Relaxed surfaces of HgIn2S4 (Fd-3m)

Miller indices refer to the conventional cell with roughly a = 10.9 Å. A slab's termination, or an adsorbate's site, needn't be the most stable one. Unless it was free, the lattice is the bulk crystal's, which may come from another functional.

A (100) slab (8 Hg, 16 In and 32 S atoms), relaxed in r2SCAN with the first 26 atoms held:
56
Lattice="7.7367 0 0 0 15.4735 0 0 0 25.2814" pbc="T T F"
S 1.778 1.934 11.163
S 5.959 1.934 11.163
S 1.778 9.671 11.163
S 5.959 9.671 11.163
In 0 0 11.273
In 0 3.868 11.273
In 0 7.737 11.273
In 0 11.605 11.273
S 1.778 5.803 11.383
S 5.959 5.803 11.383
S 1.778 13.539 11.383
S 5.959 13.539 11.383
Hg 3.868 1.934 12.641
Hg 3.868 9.671 12.641
S 0 4.025 13.898
S 0 7.581 13.898
S 0 11.761 13.898
S 0 15.317 13.898
In 1.934 5.803 14.008
In 5.803 5.803 14.008
In 1.934 13.539 14.008
In 5.803 13.539 14.008
S 3.868 4.025 14.119
S 3.868 7.581 14.119
S 3.868 11.761 14.119
S 3.868 15.317 14.119
S 3.868 3.804 8.128
S 3.868 7.801 8.128
S 3.868 0.293 8.221
S 3.868 11.312 8.221
Hg 0 13.539 8.181
S 0 0.358 8.464
S 0 11.247 8.464
S 0 3.644 8.6
S 0 7.961 8.6
In 2.082 2.114 8.677
In 5.655 2.114 8.677
In 2.082 9.491 8.677
In 5.655 9.491 8.677
Hg 3.868 13.539 9.559
Hg 3.868 5.803 9.781
Hg 0 2.118 15.644
Hg 0 9.487 15.644
In 3.868 0.404 16.544
In 3.868 11.201 16.544
In 3.868 3.972 16.64
In 3.868 7.633 16.64
S 2.066 5.803 16.681
S 5.671 5.803 16.681
S 2.309 13.539 16.772
S 5.427 13.539 16.772
S 2.105 2.033 17.134
S 5.632 2.033 17.134
S 2.105 9.572 17.134
S 5.632 9.572 17.134
Hg 0 13.539 17.052

A (311) slab (16 Hg, 32 In and 64 S atoms), relaxed in r2SCAN with the first 42 atoms held:
112
Lattice="13.4004 0 0 4.4668 14.8147 0 0 0 27.5358" pbc="T T F"
S 9.024 3.34 11.46
S 11.257 10.747 11.46
Hg 5.584 0.337 11.706
Hg 7.817 7.744 11.706
In 10.05 1.01 12.118
In 4.467 4.714 12.118
In 11.167 4.714 12.118
In 12.284 8.417 12.118
In 6.7 12.121 12.118
In 13.4 12.121 12.118
Hg 1.117 1.683 12.531
Hg 3.35 9.091 12.531
S 13.31 6.088 12.777
S 15.544 13.495 12.777
S 12.103 2.411 12.976
S 5.584 2.52 13.043
S 6.61 5.925 13.043
S 14.337 9.819 12.976
S 7.817 9.927 13.043
S 8.843 13.332 13.043
In 7.817 3.704 13.768
In 10.05 11.111 13.768
S 9.024 1.483 14.493
S 10.05 4.887 14.493
S 11.257 8.89 14.493
S 12.284 12.295 14.493
S 3.53 4.996 14.559
S 5.764 12.403 14.559
S 2.324 1.32 14.759
S 4.557 8.727 14.759
Hg 14.517 5.724 15.005
Hg 16.751 13.131 15.005
In 4.467 2.694 15.417
In 11.167 2.694 15.417
In 5.584 6.397 15.417
In 6.7 10.101 15.417
In 13.4 10.101 15.417
In 7.817 13.805 15.417
Hg 10.05 7.071 15.83
Hg 12.284 14.478 15.83
S 6.61 4.068 16.076
S 8.843 11.475 16.076
S 7.667 1.846 7.318
S 10.951 12.735 7.317
S 1.647 1.543 7.827
S 9.318 5.398 7.78
S 10.394 8.846 7.79
S 3.77 8.939 7.841
S 2.318 5.271 8.117
In 8.397 7.575 8.127
S 4.562 12.843 8.11
In 11.445 14.728 8.562
In 11.27 6.676 8.896
Hg 12.953 1.788 8.984
In 3.365 3.053 9.03
In 4.221 6.674 8.997
Hg 15.221 9.796 9.039
In 5.392 10.622 9.002
In 6.682 14.123 9.035
Hg 8.254 3.221 9.139
Hg 10.688 11.27 9.139
S 4.499 0.662 9.402
S 6.508 8.145 9.49
S 5.44 4.48 9.65
S 7.622 11.786 9.64
S 10.989 0.638 9.696
S 12.316 4.459 9.716
S 13.399 7.941 9.723
S 14.403 11.95 9.704
In 16.581 13.21 10.296
In 14.471 5.677 10.395
S 12.4 14.447 11.04
S 2.305 3.509 11.294
S 3.271 6.899 11.314
S 10.23 7.018 11.269
S 4.453 10.987 11.304
S 5.504 14.314 11.279
S 13.414 3.828 16.232
S 14.597 7.916 16.222
S 15.562 11.306 16.242
S 12.363 0.501 16.257
S 7.637 7.796 16.267
S 5.467 0.368 16.496
In 3.396 9.138 17.141
In 1.286 1.605 17.24
S 3.464 2.864 17.832
S 4.468 6.873 17.813
S 5.551 10.356 17.82
S 6.878 14.177 17.84
S 10.246 3.029 17.896
S 12.427 10.335 17.886
S 11.359 6.67 18.046
S 13.369 14.153 18.134
Hg 7.179 3.545 18.396
Hg 9.613 11.594 18.397
In 11.185 0.691 18.5
In 12.475 4.193 18.533
Hg 2.646 5.018 18.496
In 13.646 8.141 18.539
In 14.502 11.762 18.505
In 6.597 8.138 18.64
Hg 4.914 13.027 18.552
In 6.422 0.087 18.974
S 13.305 1.972 19.426
In 9.47 7.239 19.409
S 15.549 9.543 19.419
S 14.097 5.876 19.695
S 7.474 5.969 19.746
S 16.22 13.272 19.709
S 8.549 9.417 19.756
S 6.916 2.079 20.219
S 10.2 12.968 20.218

A (100) slab (4 Hg, 8 In and 16 S atoms), relaxed in r2SCAN with the first 14 atoms held:
28
Lattice="7.7367 0 0 0 7.7367 0 0 0 24.0242" pbc="T T F"
Hg 1.934 3.868 9.905
S 5.803 1.778 11.163
S 5.803 5.959 11.163
In 0 0 11.273
In 3.868 0 11.273
S 1.934 1.778 11.383
S 1.934 5.959 11.383
Hg 5.803 3.868 12.641
S 0.156 0 13.898
S 3.712 0 13.898
In 1.934 1.934 14.008
In 1.934 5.803 14.008
S 0.156 3.868 14.119
S 3.712 3.868 14.119
S 3.994 3.868 8.149
S 7.611 3.868 8.149
Hg 1.934 0 8.198
S 4.247 0 8.419
S 7.358 0 8.419
In 5.803 2.217 8.724
In 5.803 5.52 8.724
S 1.934 2.079 16.687
In 0.084 3.868 16.655
In 3.784 3.868 16.655
S 1.934 5.657 16.687
Hg 5.803 0 16.766
S 5.803 2.307 17.258
S 5.803 5.429 17.258

A (110) slab (6 Hg, 12 In and 24 S atoms), relaxed in r2SCAN with the first 14 atoms held:
42
Lattice="7.7367 0 0 0 10.9414 0 0 0 24.1671" pbc="T T F"
S 5.803 0.11 11.038
S 1.934 10.831 11.038
In 5.803 2.735 11.195
In 1.934 8.206 11.195
S 5.803 5.36 11.351
S 1.934 5.581 11.351
Hg 1.934 1.368 13.129
S 4.025 2.846 13.129
S 7.581 2.846 13.129
In 0 5.471 13.129
In 3.868 5.471 13.129
S 0.156 8.096 13.129
S 3.712 8.096 13.129
Hg 5.803 9.574 13.129
S 5.803 5.043 6.821
S 1.934 5.898 6.821
S 5.803 0.357 7.426
S 1.934 10.585 7.426
In 5.803 2.846 7.79
In 1.934 8.095 7.79
Hg 1.934 4.541 8.819
Hg 5.803 6.4 8.819
In 0 0 9.145
In 3.868 0 9.145
S 0.02 2.679 9.418
S 3.848 2.679 9.418
S 3.889 8.263 9.418
S 7.716 8.263 9.418
S 5.803 5.429 15.001
S 1.934 5.513 15.001
S 5.803 0.177 15.073
In 5.803 2.811 15.109
In 1.934 8.131 15.109
S 1.934 10.764 15.073
Hg 1.934 3.407 16.37
Hg 5.803 7.534 16.37
In 0 0 16.617
In 3.868 0 16.617
S 4.066 2.398 17.174
S 7.54 2.398 17.174
S 0.197 8.543 17.174
S 3.671 8.543 17.174

A (210) slab (10 Hg, 20 In and 40 S atoms), relaxed in r2SCAN with the first 28 atoms held:
70
Lattice="10.9414 0 0 -5.4707 12.2329 0 0 0 26.1094" pbc="T T F"
Hg 6.838 3.058 10.84
S -0.11 7.29 11.303
S 2.625 1.371 11.402
S 8.316 1.075 11.501
In 0 1.223 11.451
In -2.735 7.34 11.451
S 5.581 7.389 11.6
Hg -1.368 11.621 12.063
S 0.11 3.62 12.527
S 2.846 9.934 12.625
In 2.735 3.67 12.675
S -2.846 9.638 12.724
In 5.471 9.786 12.675
S 5.36 3.719 12.823
Hg 1.368 7.951 13.286
S 5.36 12.183 13.75
S 8.096 6.265 13.849
In 8.206 0 13.898
S 2.846 5.968 13.947
In 5.471 6.116 13.898
S 5.581 0.049 14.046
Hg -1.368 4.281 14.51
S 5.581 8.514 14.973
In 5.471 2.447 15.121
S 2.846 2.595 15.072
In -2.735 8.563 15.121
S 8.096 2.298 15.171
S -0.11 8.612 15.27
S 7.623 0.06 6.89
S 5.903 6.476 7.156
S 3.081 0.55 7.544
S -0.323 6.245 7.756
Hg 9.173 1.394 8.01
In -2.805 6.458 8.018
In 5.573 0.505 8.138
S 5.456 2.88 8.723
S 2.66 8.843 8.738
Hg -3.485 11.031 8.883
S 0.051 2.468 9.063
In 0.215 8.391 9.084
S -2.423 8.745 9.106
In 2.983 2.527 9.189
Hg 4.774 7.171 9.202
S 0.153 11.016 9.964
S 2.547 4.787 10.107
In -0.018 4.907 10.161
S 8.314 5.081 10.181
In 2.698 10.815 10.299
S 5.37 11.1 10.273
Hg 1.303 0.717 15.856
S 5.388 4.829 16.234
S 2.624 11.045 16.278
S -2.603 10.866 16.356
S 0.121 4.994 16.473
In 0.065 11.064 16.522
In 2.765 4.767 16.71
S 2.653 7.309 17.255
In 8.205 1.109 17.413
S -2.549 7.182 17.433
S 5.633 1.212 17.48
In 0.091 7.46 17.462
Hg 7.366 4.771 17.712
S -0.196 0.841 17.83
In 0.075 3.248 18.349
Hg 4.442 8.455 18.325
In -2.811 9.478 18.479
S -0.31 9.596 18.811
S 2.357 3.742 18.936
S 8.577 3.206 19.075
S 6.033 9.551 19.67
